Relaxed point defects in HfPd3 (P63/mmc)

Each is one defect in a periodic cell, named by the atoms that it adds and removes. Nearby atoms may have rearranged, and its site needn't be the most stable one. Unless it was free, the lattice is the bulk crystal's, which may come from another functional.

One Pd vacancy (Hf12Pd35), relaxed in r2SCAN:
47
Lattice="8.4307 4.8674 0 -8.4307 4.8674 0 28.1022 0 9.2273" pbc="T T T"
Pd -1.405 2.434 0
Pd -4.226 2.456 0.004
Hf -8.386 4.867 0.001
Pd -0.016 4.867 0.002
Hf 2.81 4.867 0
Pd -1.405 7.301 0
Pd 1.416 7.322 0.006
Pd 7.037 0.822 2.303
Pd 2.811 3.199 2.292
Hf 5.618 3.247 2.306
Pd 8.435 3.22 2.303
Hf 11.241 3.265 2.272
Pd 1.385 5.689 2.305
Pd 4.235 5.69 2.304
Pd 7.011 5.69 2.305
Pd 9.873 5.666 2.279
Pd 12.608 5.666 2.275
Pd 5.614 8.088 2.301
Hf 8.431 8.11 2.31
Pd 14.051 0.003 4.614
Pd 9.839 2.436 4.609
Pd 12.646 2.434 4.614
Pd 15.453 2.432 4.618
Hf 8.431 4.867 4.614
Pd 11.241 4.864 4.613
Hf 14.048 4.864 4.611
Pd 16.861 4.867 4.614
Hf 19.675 4.871 4.616
Pd 9.841 7.301 4.613
Pd 12.646 7.301 4.614
Pd 15.451 7.301 4.614
Hf 19.673 1.621 6.921
Pd 22.481 1.669 6.935
Pd 15.477 4.046 6.922
Pd 18.254 4.045 6.924
Pd 26.711 4.045 6.923
Pd 23.85 4.069 6.948
Hf 16.861 6.492 6.917
Pd 19.678 6.515 6.926
Pd 25.287 6.515 6.924
Pd 21.057 8.912 6.924
Pd 21.114 4.069 6.952
Hf 22.481 6.47 6.955
Pd 29.518 2.412 9.223
Hf 25.247 4.868 9.226
Pd 33.739 4.868 9.225
Pd 23.876 7.28 9.221
